Relaxed structures from a DFT study of these cases:
- an inhibitor layer of benzotriazole (bound by benzotriazole → C6H4N3* + ½ H2) on bare TiN(100)
- a full inhibitor layer of benzotriazole (bound by benzotriazole → C6H4N3* + ½ H2) on bare TiN(100)

They can include metastable forms and reference structures, such as a clean host or a free molecule. Learned potentials proposed many of the starting structures, and made any amorphous part.

A slab (C48H32N104Ti80), relaxed in r2SCAN+rVV10 with the first 80 atoms held:
264
Lattice="13.3585 0 0 0 13.3585 0 0 0 25" pbc="T T F"
N 0 0 6
N 6.679 0 6
Ti 4.676 0.668 6
Ti 11.355 0.668 6
N 2.672 1.336 6
N 9.351 1.336 6
Ti 0.668 2.004 6
Ti 7.347 2.004 6
N 5.343 2.672 6
N 12.023 2.672 6
Ti 3.34 3.34 6
Ti 10.019 3.34 6
N 1.336 4.008 6
N 8.015 4.008 6
Ti 6.011 4.676 6
Ti 12.691 4.676 6
N 4.008 5.343 6
N 10.687 5.343 6
Ti 2.004 6.011 6
Ti 8.683 6.011 6
N 0 6.679 6
N 6.679 6.679 6
Ti 4.676 7.347 6
Ti 11.355 7.347 6
N 2.672 8.015 6
N 9.351 8.015 6
Ti 0.668 8.683 6
Ti 7.347 8.683 6
N 5.343 9.351 6
N 12.023 9.351 6
Ti 3.34 10.019 6
Ti 10.019 10.019 6
N 1.336 10.687 6
N 8.015 10.687 6
Ti 6.011 11.355 6
Ti 12.691 11.355 6
N 4.008 12.023 6
N 10.687 12.023 6
Ti 2.004 12.691 6
Ti 8.683 12.691 6
Ti 0 0 8.112
Ti 6.679 0 8.112
N 4.676 0.668 8.112
N 11.355 0.668 8.112
Ti 2.672 1.336 8.112
Ti 9.351 1.336 8.112
N 0.668 2.004 8.112
N 7.347 2.004 8.112
Ti 5.343 2.672 8.112
Ti 12.023 2.672 8.112
N 3.34 3.34 8.112
N 10.019 3.34 8.112
Ti 1.336 4.008 8.112
Ti 8.015 4.008 8.112
N 6.011 4.676 8.112
N 12.691 4.676 8.112
Ti 4.008 5.343 8.112
Ti 10.687 5.343 8.112
N 2.004 6.011 8.112
N 8.683 6.011 8.112
Ti 0 6.679 8.112
Ti 6.679 6.679 8.112
N 4.676 7.347 8.112
N 11.355 7.347 8.112
Ti 2.672 8.015 8.112
Ti 9.351 8.015 8.112
N 0.668 8.683 8.112
N 7.347 8.683 8.112
Ti 5.343 9.351 8.112
Ti 12.023 9.351 8.112
N 3.34 10.019 8.112
N 10.019 10.019 8.112
Ti 1.336 10.687 8.112
Ti 8.015 10.687 8.112
N 6.011 11.355 8.112
N 12.691 11.355 8.112
Ti 4.008 12.023 8.112
Ti 10.687 12.023 8.112
N 2.004 12.691 8.112
N 8.683 12.691 8.112
N 6.684 0.005 10.232
Ti 4.69 0.66 10.22
Ti 11.328 0.673 10.241
N 2.677 1.338 10.244
Ti 0.66 2.023 10.212
Ti 7.359 2.022 10.231
Ti 3.348 3.357 10.247
Ti 6.012 4.688 10.242
Ti 12.69 4.669 10.235
Ti 1.996 5.979 10.244
Ti 4.693 7.348 10.231
Ti 11.35 7.335 10.227
N 2.667 8.008 10.242
Ti 0.645 8.669 10.217
N 12.02 9.344 10.22
Ti 3.363 10.031 10.21
Ti 10.021 10.012 10.223
N 1.332 10.683 10.234
Ti 12.663 11.349 10.214
Ti 6.011 11.354 10.225
N 4.013 12.026 10.25
Ti 2.023 12.684 10.227
Ti 8.69 12.694 10.226
N 13.355 13.356 10.24
N 9.349 1.342 10.279
N 5.342 2.675 10.251
N 12.012 2.665 10.252
Ti 10.013 3.339 10.258
N 1.341 4.001 10.27
N 8.018 4.018 10.277
N 4.005 5.35 10.271
N 10.679 5.336 10.269
Ti 8.675 6.011 10.264
N 0.002 6.669 10.253
N 6.685 6.69 10.268
N 9.346 8.01 10.286
Ti 7.346 8.686 10.261
N 5.35 9.355 10.261
N 8.015 10.684 10.257
N 10.684 12.024 10.251
Ti 2.683 1.326 12.239
N 0.696 1.939 12.229
N 7.346 2.014 12.213
N 12.708 4.641 12.215
N 5.998 4.7 12.221
N 11.361 7.338 12.219
Ti 2.649 8.007 12.223
N 3.287 10.003 12.25
N 10.027 10.007 12.211
Ti 1.336 10.686 12.22
N 8.69 12.696 12.207
Ti 0.002 13.341 12.227
N 4.638 7.412 12.258
Ti 12.052 9.364 12.321
N 6.046 11.371 12.285
Ti 6.669 13.349 12.332
N 4.678 0.665 12.378
N 11.351 0.658 12.399
Ti 5.336 2.658 12.363
Ti 12.014 2.657 12.354
N 3.341 3.332 12.409
N 10.011 3.334 12.431
Ti 1.342 3.986 12.407
Ti 7.992 4.019 12.439
Ti 4.014 5.349 12.401
Ti 10.684 5.337 12.388
N 2.002 6.006 12.414
N 8.685 6.019 12.441
Ti 0 6.668 12.382
Ti 6.687 6.721 12.4
Ti 9.4 8.029 12.407
N 0.671 8.681 12.367
N 7.35 8.703 12.433
Ti 5.315 9.39 12.387
Ti 8.022 10.682 12.379
N 12.691 11.357 12.366
Ti 4 12.044 12.38
Ti 10.684 12.026 12.385
N 1.997 12.686 12.389
Ti 9.319 1.33 12.453
N 7.279 0.282 14.296
N 12.813 2.827 14.33
N 6.009 3.01 14.346
N 11.616 9.106 14.312
N 7.171 3.708 14.444
N 11.511 5.626 14.367
N 4.755 5.857 14.423
N 12.714 6.26 14.385
N 5.952 6.498 14.38
N 4.8 10.136 14.415
N 8.782 11.061 14.373
N 4.262 11.387 14.381
N 10.011 11.649 14.379
N 8.46 0.925 14.497
N 0.671 3.407 14.455
N 10.444 8.472 14.568
H 0.814 10.226 15.06
N 12.433 2.153 15.378
N 6.636 13.328 15.38
N 5.411 2.809 15.486
N 11.187 5.107 15.512
H 8.054 8.061 15.549
C 12.279 9.227 15.481
N 4.213 5.885 15.613
C 6.176 6.972 15.626
N 4.834 9.63 15.609
N 8.332 10.787 15.561
H 3.231 0.399 15.682
C 1.095 3.078 15.708
C 13.178 6.133 15.652
H 1.777 7.082 15.731
C 3.963 11.702 15.662
C 10.366 11.742 15.682
H 12.344 12.645 15.747
C 7.301 3.997 15.765
N 10.32 8.184 15.834
C 0.167 9.771 15.806
C 8.557 1.037 15.851
H 3.036 4.015 16.015
H 9.078 5.223 15.982
C 7.217 7.736 16.146
H 10.386 2.116 16.285
C 0.067 2.298 16.292
C 0.999 6.554 16.268
C 11.52 12.221 16.309
C 3.452 12.862 16.253
C 7.403 0.419 16.399
C 2.247 3.404 16.432
C 6.195 3.406 16.421
C 12.195 5.41 16.369
C 5.077 6.565 16.413
C 4.33 10.58 16.442
C 9.295 11.196 16.429
C 8.241 4.748 16.473
C 11.445 8.645 16.458
C 9.509 1.628 16.688
C 0.543 9.726 17.131
H 1.5 10.139 17.427
C 7.139 8.054 17.48
C 0.131 1.859 17.619
C 1.137 6.249 17.603
C 3.315 12.845 17.626
C 2.295 2.961 17.738
C 12.351 5.107 17.725
C 11.564 12.118 17.682
C 7.182 0.341 17.778
C 6.044 3.491 17.81
C 8.059 4.848 17.833
C 5.019 6.885 17.774
C 11.837 8.608 17.799
C 4.186 10.58 17.834
C 9.339 11.146 17.827
H 7.94 8.633 17.923
C 9.273 1.549 18.044
H 2.937 0.37 18.121
H 12.669 1.304 18.055
H 2.037 6.561 18.118
C 13.065 9.153 18.112
H 12.459 12.433 18.204
H 6.294 13.213 18.164
C 1.254 2.213 18.331
H 5.23 2.983 18.309
H 3.153 3.224 18.343
H 11.594 4.545 18.258
C 0.152 5.541 18.326
C 6.062 7.626 18.287
H 8.759 5.443 18.41
H 4.205 6.538 18.398
H 4.478 9.716 18.416
H 8.495 10.776 18.395
C 10.486 11.602 18.433
C 3.673 11.723 18.407
C 6.986 4.218 18.499
C 8.134 0.912 18.587
H 11.199 8.163 18.553
H 9.986 2.002 18.725
H 0.049 9.137 19.14
H 6.065 7.881 19.342
H 1.345 1.919 19.371
H 0.328 5.325 19.373
H 10.571 11.57 19.513
H 3.548 11.776 19.482
H 6.906 4.316 19.576
H 8.014 0.886 19.664
